Relaxed structures: P4/mmm TiAlN2(001) [rock salt (100)] on Pm-3m LaZn(100)

8 cells of TiAlN2(001) on 5 of LaZn(100), with [1-10] along [012]; the film is strained by +1.0% and +1.0% in the plane and −0.4% along its normal. The learned potential PET-MAD placed the film on the substrate, for up to three pairs of terminations. DFT then relaxed up to 6 Å on each side of the interface, with the rest of the substrate held and the rest of the film rigid, and the same atoms of each slab alone.

The interface (24 Al, 20 La, 48 N, 24 Ti and 20 Zn atoms), relaxed in r2SCAN+rVV10:
136
Lattice="3.7364 7.4728 0 -7.4728 3.7364 0 0 0 38.4" pbc="T T F"
La -3.738 3.726 6.7
La -0.001 3.726 6.7
La -3.738 7.463 6.7
La -0.001 7.463 6.7
La -3.738 11.199 6.7
Zn -1.865 1.863 8.326
Zn -5.602 5.599 8.326
Zn -1.865 5.599 8.326
Zn 1.871 5.599 8.326
Zn -1.865 9.336 8.326
La -3.738 3.735 10.279
La -0.001 3.735 10.279
La -3.738 7.472 10.279
La -0.001 7.472 10.279
La 3.735 7.472 10.279
Zn -1.868 1.868 12.072
Zn -5.605 5.605 12.072
Zn -1.868 5.605 12.072
Zn 1.868 5.605 12.072
Zn -1.868 9.341 12.072
La 0 0 13.941
La -3.736 3.736 13.941
La 0 3.736 13.941
La -3.736 7.473 13.941
La 0 7.473 13.941
Zn 1.891 5.645 15.791
Zn -1.683 9.335 15.772
Zn -5.233 5.578 15.854
Zn -2.121 5.774 15.895
Zn -2.472 1.78 16.138
La -0.038 3.706 17.041
La 0.033 0.096 17.167
La -4.058 7.124 18.351
La -0.83 7.75 18.384
La -3.11 3.976 18.453
Zn 1.987 6.063 19.026
Zn -1.851 1.257 19.291
Zn 0.761 2.005 19.399
Zn -5.843 2.982 19.437
Zn -0.211 4.962 19.545
Ti -3.907 2.142 21.237
Ti -2.083 5.912 21.223
Ti -0.216 0.243 21.313
Ti -1.142 3.075 21.287
N -2.998 4.017 21.34
Ti 1.688 4.02 21.291
Ti -4.853 4.948 21.257
N -3.948 6.841 21.335
Ti 0.733 6.843 21.332
N -1.116 7.761 21.345
Ti -3.025 8.683 21.262
N 0.736 2.135 21.505
N -5.81 3.07 21.521
N 2.596 5.89 21.519
N -2.053 1.211 21.554
N -0.202 4.949 21.557
Al 0.746 2.14 23.433
Al -5.789 3.072 23.433
Al -3.005 4.023 23.369
N -4.834 4.959 23.443
N -2.092 5.901 23.435
Al -3.926 6.818 23.377
Al -1.137 7.759 23.376
N -2.984 8.655 23.447
N -0.184 0.277 23.487
Al -2.069 1.228 23.466
N -3.938 2.152 23.457
N -1.152 3.097 23.468
N 1.693 4 23.463
Al -0.215 4.952 23.452
Al 2.606 5.879 23.451
N 0.711 6.825 23.483
Ti -0.187 0.28 25.54
Ti -3.936 2.151 25.534
Ti -1.139 3.091 25.538
Ti 1.682 4.008 25.534
Ti -4.851 4.957 25.529
Ti -2.079 5.892 25.527
Ti 0.724 6.824 25.537
Ti -2.991 8.672 25.531
N -2.063 1.216 25.561
N 0.74 2.149 25.553
N -5.798 3.082 25.557
N -2.999 4.019 25.568
N -0.199 4.952 25.555
N 2.607 5.883 25.554
N -3.933 6.819 25.575
N -1.131 7.755 25.569
N -0.195 0.281 27.63
Al -2.063 1.215 27.63
N -3.931 2.149 27.63
Al 0.739 2.149 27.63
Al -5.799 3.083 27.63
N -1.129 3.083 27.63
Al -2.997 4.017 27.63
N 1.674 4.017 27.63
N -4.865 4.952 27.63
Al -0.195 4.952 27.63
N -2.063 5.886 27.63
Al 2.608 5.886 27.63
Al -3.931 6.82 27.63
N 0.739 6.82 27.63
Al -1.129 7.754 27.63
N -2.997 8.688 27.63
Ti -0.196 0.281 29.7
N -2.064 1.215 29.692
Ti -3.932 2.149 29.7
N 0.738 2.149 29.692
N -5.8 3.083 29.692
Ti -1.13 3.083 29.7
N -2.998 4.017 29.692
Ti 1.672 4.017 29.7
Ti -4.866 4.951 29.7
N -0.196 4.952 29.692
Ti -2.064 5.885 29.7
N 2.607 5.886 29.692
N -3.932 6.82 29.692
Ti 0.738 6.82 29.7
N -1.13 7.754 29.692
Ti -2.998 8.688 29.7
N -0.201 0.281 31.841
Al -2.062 1.218 31.753
N -3.937 2.149 31.841
Al 0.74 2.152 31.753
Al -5.799 3.086 31.753
N -1.135 3.083 31.841
Al -2.997 4.02 31.753
N 1.667 4.018 31.841
N -4.871 4.952 31.841
Al -0.194 4.954 31.753
N -2.069 5.886 31.841
Al 2.608 5.888 31.753
Al -3.931 6.822 31.753
N 0.733 6.82 31.841
Al -1.128 7.756 31.753
N -3.003 8.688 31.841

The strained slab of P4/mmm TiAlN2(001) [rock salt (100)] alone (24 Al, 48 N and 24 Ti atoms), relaxed in r2SCAN+rVV10:
96
Lattice="3.7364 7.4728 0 -7.4728 3.7364 0 0 0 24" pbc="T T F"
N -2.024 1.224 6.748
N 0.778 2.158 6.748
N -5.761 3.092 6.748
N -2.958 4.026 6.748
N -0.156 4.96 6.748
N 2.646 5.894 6.748
N -3.892 6.828 6.748
N -1.09 7.762 6.748
Ti -0.156 0.289 6.79
Ti -3.892 2.158 6.79
Ti -1.09 3.092 6.79
Ti 1.712 4.026 6.79
Ti -4.827 4.96 6.79
Ti -2.024 5.894 6.79
Ti 0.778 6.828 6.79
Ti -2.958 8.696 6.79
N -0.156 0.29 8.807
Al -2.024 1.223 8.807
N -3.892 2.158 8.807
Al 0.779 2.158 8.807
Al -5.76 3.091 8.807
N -1.09 3.091 8.807
Al -2.958 4.026 8.807
N 1.713 4.026 8.807
N -4.826 4.96 8.807
Al -0.156 4.96 8.807
N -2.024 5.894 8.807
Al 2.647 5.894 8.807
Al -3.892 6.828 8.807
N 0.778 6.828 8.807
Al -1.09 7.762 8.807
N -2.958 8.696 8.807
Ti -0.155 0.289 10.891
N -2.023 1.223 10.896
Ti -3.892 2.157 10.891
N 0.779 2.157 10.896
N -5.76 3.092 10.896
Ti -1.089 3.092 10.891
N -2.957 4.026 10.896
Ti 1.713 4.026 10.891
Ti -4.826 4.96 10.891
N -0.155 4.96 10.896
Ti -2.023 5.894 10.891
N 2.647 5.894 10.896
N -3.892 6.828 10.896
Ti 0.779 6.828 10.891
N -1.089 7.762 10.896
Ti -2.958 8.696 10.891
N -0.155 0.289 12.981
Al -2.023 1.223 12.981
N -3.891 2.157 12.981
Al 0.779 2.157 12.981
Al -5.759 3.092 12.981
N -1.089 3.091 12.981
Al -2.957 4.026 12.981
N 1.713 4.026 12.981
N -4.825 4.96 12.981
Al -0.155 4.96 12.981
N -2.023 5.894 12.981
Al 2.647 5.894 12.981
Al -3.891 6.828 12.981
N 0.779 6.828 12.981
Al -1.089 7.762 12.981
N -2.957 8.696 12.981
N -2.024 1.223 15.042
N 0.778 2.157 15.042
N -5.76 3.091 15.042
N -2.958 4.026 15.042
N -0.156 4.96 15.042
N 2.647 5.894 15.042
N -3.892 6.828 15.042
N -1.09 7.762 15.042
Ti -0.156 0.289 15.05
Ti -3.892 2.157 15.05
Ti -1.09 3.091 15.05
Ti 1.712 4.025 15.05
Ti -4.826 4.96 15.05
Ti -2.024 5.894 15.05
Ti 0.778 6.828 15.05
Ti -2.958 8.696 15.05
Al -2.022 1.226 17.104
Al 0.78 2.16 17.104
Al -5.759 3.094 17.104
Al -2.957 4.028 17.104
Al -0.154 4.962 17.104
Al 2.648 5.896 17.104
Al -3.891 6.83 17.104
Al -1.088 7.765 17.104
N -0.161 0.289 17.192
N -3.897 2.158 17.192
N -1.095 3.092 17.192
N 1.707 4.026 17.192
N -4.832 4.96 17.192
N -2.029 5.894 17.192
N 0.773 6.828 17.192
N -2.963 8.696 17.192

The interface (24 Al, 20 La, 48 N, 24 Ti and 20 Zn atoms), relaxed in r2SCAN+rVV10:
136
Lattice="3.7364 7.4728 0 -7.4728 3.7364 0 0 0 40.32" pbc="T T F"
Zn -1.862 1.861 7.297
Zn -5.598 5.598 7.297
Zn -1.862 5.598 7.297
Zn 1.875 5.598 7.297
Zn -1.862 9.334 7.297
La -3.733 3.729 8.961
La 0.003 3.729 8.961
La -3.733 7.466 8.961
La 0.003 7.466 8.961
La -3.733 11.202 8.961
Zn -1.861 1.869 10.821
Zn -5.597 5.605 10.821
Zn -1.861 5.605 10.821
Zn 1.876 5.605 10.821
Zn -1.861 9.342 10.821
La 0 0 12.688
La -3.736 3.736 12.688
La 0 3.736 12.688
La -3.736 7.473 12.688
La 0 7.473 12.688
Zn -1.868 1.868 14.556
Zn -5.605 5.605 14.556
Zn -1.868 5.605 14.556
Zn 1.868 5.605 14.556
Zn -1.868 9.341 14.556
La 0.006 7.486 16.221
La -3.678 3.743 16.413
La -0.046 3.746 16.415
La -3.752 7.529 16.412
La -3.752 11.165 16.408
Zn -5.614 5.602 18.065
Zn -1.708 5.829 18.215
Zn -1.697 9.225 18.181
Zn -2.007 1.667 18.253
Zn 1.624 5.8 18.284
La -0.206 3.332 20.12
La -7.029 3.536 20.119
La -3.508 4.224 20.12
La -4.181 7.704 20.117
La -0.1 7.583 20.281
Al -5.592 5.628 22.468
Al -1.019 0.976 22.716
Al -4.671 2.716 22.684
N -0.001 2.854 22.703
N -6.556 3.741 22.705
N -3.693 4.664 22.703
Al 0.976 4.803 22.717
Al -2.668 6.537 22.686
N -4.628 7.521 22.701
N -2.838 1.823 22.767
Al -1.849 3.753 22.761
N -0.843 5.687 22.761
N 1.835 6.621 22.768
N -1.775 8.361 22.761
Al -3.725 9.367 22.759
Al 0.036 7.489 23.075
Ti -6.504 3.791 24.749
Ti -3.747 4.705 24.746
Ti -4.659 7.462 24.749
N -4.656 2.817 24.845
Ti 0.055 2.814 24.752
N -1.846 3.759 24.832
N 0.963 4.702 24.849
N -5.582 5.628 24.848
N -2.772 6.554 24.843
Ti -1.879 8.436 24.843
N -3.713 9.363 24.832
N -0.92 0.964 24.851
Ti -2.776 1.927 24.852
Ti -0.922 5.594 24.853
Ti 1.927 6.553 24.861
N 0.023 7.494 24.98
Al -0.888 0.969 26.9
N -2.776 1.907 26.941
Al -4.659 2.849 26.898
N 0.025 2.827 26.916
N -6.517 3.762 26.915
Al -1.848 3.76 26.907
N -3.717 4.693 26.915
Al 0.967 4.67 26.901
Al -5.581 5.627 26.896
N -0.917 5.613 26.94
Al -2.803 6.552 26.898
N 1.906 6.557 26.943
N -4.647 7.493 26.915
Al 0.02 7.497 26.931
N -1.861 8.434 26.938
Al -3.712 9.363 26.907
N -0.912 0.958 29.015
Ti -2.78 1.892 29.015
N -4.648 2.826 29.015
Ti 0.022 2.826 29.015
Ti -6.516 3.76 29.015
N -1.846 3.76 29.015
Ti -3.714 4.694 29.015
N 0.956 4.694 29.015
N -5.582 5.629 29.015
Ti -0.912 5.629 29.015
N -2.78 6.563 29.015
Ti 1.89 6.563 29.015
Ti -4.648 7.497 29.015
N 0.022 7.497 29.015
Ti -1.846 8.431 29.015
N -3.714 9.365 29.015
Al -0.912 0.958 31.08
N -2.782 1.892 31.08
Al -4.648 2.826 31.08
N 0.021 2.826 31.08
N -6.518 3.76 31.08
Al -1.846 3.76 31.08
N -3.716 4.694 31.08
Al 0.956 4.694 31.08
Al -5.582 5.628 31.08
N -0.914 5.628 31.08
Al -2.78 6.562 31.08
N 1.889 6.562 31.08
N -4.65 7.497 31.08
Al 0.022 7.497 31.08
N -1.848 8.431 31.08
Al -3.714 9.365 31.08
N -0.917 0.958 33.117
Ti -2.786 1.891 33.074
N -4.654 2.826 33.117
Ti 0.016 2.825 33.074
Ti -6.522 3.759 33.074
N -1.851 3.76 33.117
Ti -3.72 4.693 33.074
N 0.951 4.694 33.117
N -5.588 5.628 33.117
Ti -0.918 5.627 33.074
N -2.785 6.562 33.117
Ti 1.884 6.561 33.074
Ti -4.654 7.495 33.074
N 0.017 7.496 33.117
Ti -1.852 8.429 33.074
N -3.72 9.364 33.117

The strained slab of P4/mmm TiAlN2(001) [rock salt (100)] alone (24 Al, 48 N and 24 Ti atoms), relaxed in r2SCAN+rVV10:
96
Lattice="3.7364 7.4728 0 -7.4728 3.7364 0 0 0 24" pbc="T T F"
N -2.788 1.921 6.739
N 0.015 2.854 6.739
N -6.524 3.789 6.739
N -3.721 4.724 6.739
N -0.919 5.657 6.739
N 1.883 6.591 6.739
N -4.655 7.526 6.739
N -1.853 8.46 6.739
Al -0.919 0.986 6.848
Al -4.655 2.855 6.848
Al -1.853 3.789 6.848
Al 0.949 4.723 6.848
Al -5.589 5.657 6.848
Al -2.787 6.592 6.848
Al 0.015 7.526 6.848
Al -3.721 9.394 6.848
N -0.919 0.987 8.899
Ti -2.788 1.921 8.898
N -4.656 2.855 8.899
Ti 0.015 2.855 8.898
Ti -6.524 3.789 8.898
N -1.853 3.789 8.899
Ti -3.721 4.723 8.898
N 0.949 4.723 8.899
N -5.59 5.657 8.899
Ti -0.919 5.657 8.898
N -2.788 6.591 8.899
Ti 1.883 6.591 8.898
Ti -4.656 7.526 8.898
N 0.015 7.525 8.899
Ti -1.853 8.46 8.898
N -3.722 9.394 8.899
Al -0.919 0.987 10.988
N -2.787 1.921 10.999
Al -4.655 2.855 10.988
N 0.015 2.855 10.999
N -6.524 3.789 10.999
Al -1.853 3.789 10.988
N -3.721 4.723 10.999
Al 0.949 4.723 10.988
Al -5.589 5.657 10.988
N -0.919 5.657 10.999
Al -2.787 6.591 10.988
N 1.883 6.591 10.999
N -4.655 7.526 10.999
Al 0.015 7.525 10.988
N -1.853 8.459 10.999
Al -3.721 9.394 10.988
N -0.919 0.987 13.087
Ti -2.787 1.921 13.087
N -4.655 2.855 13.087
Ti 0.015 2.855 13.087
Ti -6.523 3.789 13.087
N -1.853 3.789 13.087
Ti -3.721 4.723 13.087
N 0.949 4.723 13.087
N -5.589 5.657 13.087
Ti -0.919 5.657 13.087
N -2.787 6.591 13.087
Ti 1.883 6.591 13.087
Ti -4.655 7.525 13.087
N 0.015 7.525 13.087
Ti -1.853 8.46 13.087
N -3.721 9.394 13.087
Al -0.919 0.987 15.153
N -2.789 1.921 15.153
Al -4.655 2.855 15.153
N 0.014 2.855 15.153
N -6.525 3.789 15.153
Al -1.853 3.789 15.153
N -3.723 4.723 15.153
Al 0.949 4.723 15.153
Al -5.589 5.657 15.153
N -0.921 5.657 15.153
Al -2.787 6.591 15.153
N 1.882 6.591 15.153
N -4.657 7.525 15.153
Al 0.015 7.525 15.153
N -1.855 8.459 15.153
Al -3.721 9.393 15.153
Ti -2.793 1.919 17.146
Ti 0.009 2.853 17.146
Ti -6.529 3.787 17.146
Ti -3.727 4.721 17.146
Ti -0.925 5.656 17.146
Ti 1.877 6.59 17.146
Ti -4.661 7.524 17.146
Ti -1.859 8.458 17.146
N -0.924 0.986 17.189
N -4.66 2.854 17.189
N -1.858 3.788 17.189
N 0.944 4.723 17.189
N -5.595 5.657 17.189
N -2.792 6.591 17.189
N 0.01 7.525 17.189
N -3.726 9.393 17.189

The interface (24 Al, 20 La, 48 N, 24 Ti and 20 Zn atoms), relaxed in r2SCAN+rVV10:
136
Lattice="3.7364 7.4728 0 -7.4728 3.7364 0 0 0 38.4" pbc="T T F"
La -3.738 3.726 6.769
La -0.001 3.726 6.769
La -3.738 7.463 6.769
La -0.001 7.463 6.769
La -3.738 11.199 6.769
Zn -1.865 1.863 8.395
Zn -5.602 5.599 8.395
Zn -1.865 5.599 8.395
Zn 1.871 5.599 8.395
Zn -1.865 9.336 8.395
La -3.738 3.735 10.348
La -0.001 3.735 10.348
La -3.738 7.472 10.348
La -0.001 7.472 10.348
La 3.735 7.472 10.348
Zn -1.868 1.868 12.141
Zn -5.605 5.605 12.141
Zn -1.868 5.605 12.141
Zn 1.868 5.605 12.141
Zn -1.868 9.341 12.141
La 0 0 14.009
La -3.736 3.736 14.009
La 0 3.736 14.009
La -3.736 7.473 14.009
La 0 7.473 14.009
Zn -1.896 1.695 15.88
Zn -5.583 5.101 15.989
Zn -1.786 5.763 16.01
Zn -1.703 9.526 15.978
Zn 1.723 6.396 16.284
La 0.206 3.699 17.053
La -4.049 7.614 17.081
La -3.819 4.131 18.481
La 0.208 8.398 18.506
La -3.379 10.723 18.548
Zn -1.227 5.782 18.67
Zn 1.321 5.509 19.222
Zn -0.982 2.352 19.391
Zn -5.673 6.502 19.421
Zn -2.68 7.622 19.516
Al -1.543 9.621 21.062
Al 2.082 7.621 21.185
Al -0.72 6.657 21.291
Al -2.556 3 21.378
N -4.374 3.956 21.42
Al -6.309 4.846 21.422
N 0.204 8.515 21.387
Al -4.433 8.576 21.422
N -3.488 10.471 21.377
N -0.689 2.071 21.509
Al 0.206 3.929 21.458
N -1.63 4.847 21.499
N 1.18 5.713 21.475
Al -3.502 5.758 21.497
N -5.399 6.711 21.523
N -2.648 7.574 21.535
Ti 0.216 8.56 23.444
Ti -0.724 2.005 23.505
N -2.578 2.957 23.542
Ti -4.455 3.859 23.498
N -6.306 4.83 23.545
Ti -1.635 4.838 23.538
Ti 1.169 5.799 23.51
Ti -5.378 6.709 23.534
Ti -2.547 7.666 23.504
Ti -3.497 10.436 23.463
N 0.224 3.902 23.582
N -3.512 5.762 23.585
N -0.707 6.701 23.576
N 2.095 7.631 23.561
N -4.44 8.578 23.563
N -1.636 9.503 23.587
N -0.709 2.026 25.633
Al -2.583 2.948 25.601
N -4.441 3.897 25.627
Al 0.225 3.897 25.609
Al -6.316 4.819 25.602
N -1.642 4.827 25.641
Al -3.51 5.763 25.606
N 1.166 5.766 25.633
N -5.381 6.697 25.636
Al -0.701 6.713 25.61
N -2.579 7.634 25.637
Al 2.094 7.635 25.602
Al -4.435 8.581 25.605
N 0.231 8.567 25.623
Al -1.636 9.502 25.608
N -3.507 10.441 25.621
Ti -0.707 2.028 27.717
N -2.576 2.962 27.717
Ti -4.444 3.896 27.717
N 0.227 3.896 27.717
N -6.312 4.83 27.717
Ti -1.641 4.83 27.717
N -3.51 5.764 27.717
Ti 1.161 5.764 27.717
Ti -5.378 6.698 27.717
N -0.707 6.698 27.717
Ti -2.576 7.632 27.717
N 2.095 7.632 27.717
N -4.444 8.567 27.717
Ti 0.227 8.567 27.717
N -1.641 9.501 27.717
Ti -3.51 10.435 27.717
N -0.709 2.028 29.782
Al -2.576 2.962 29.782
N -4.446 3.896 29.782
Al 0.227 3.896 29.782
Al -6.312 4.83 29.782
N -1.643 4.83 29.782
Al -3.51 5.764 29.782
N 1.159 5.764 29.782
N -5.38 6.698 29.782
Al -0.707 6.698 29.782
N -2.577 7.632 29.782
Al 2.095 7.632 29.782
Al -4.444 8.566 29.782
N 0.225 8.566 29.782
Al -1.641 9.501 29.782
N -3.511 10.434 29.782
Ti -0.713 2.026 31.776
N -2.581 2.962 31.819
Ti -4.45 3.894 31.776
N 0.221 3.896 31.819
N -6.317 4.83 31.819
Ti -1.647 4.829 31.776
N -3.515 5.764 31.819
Ti 1.155 5.763 31.776
Ti -5.384 6.697 31.776
N -0.713 6.698 31.819
Ti -2.582 7.631 31.776
N 2.09 7.632 31.819
N -4.449 8.566 31.819
Ti 0.221 8.565 31.776
N -1.647 9.5 31.819
Ti -3.516 10.433 31.776
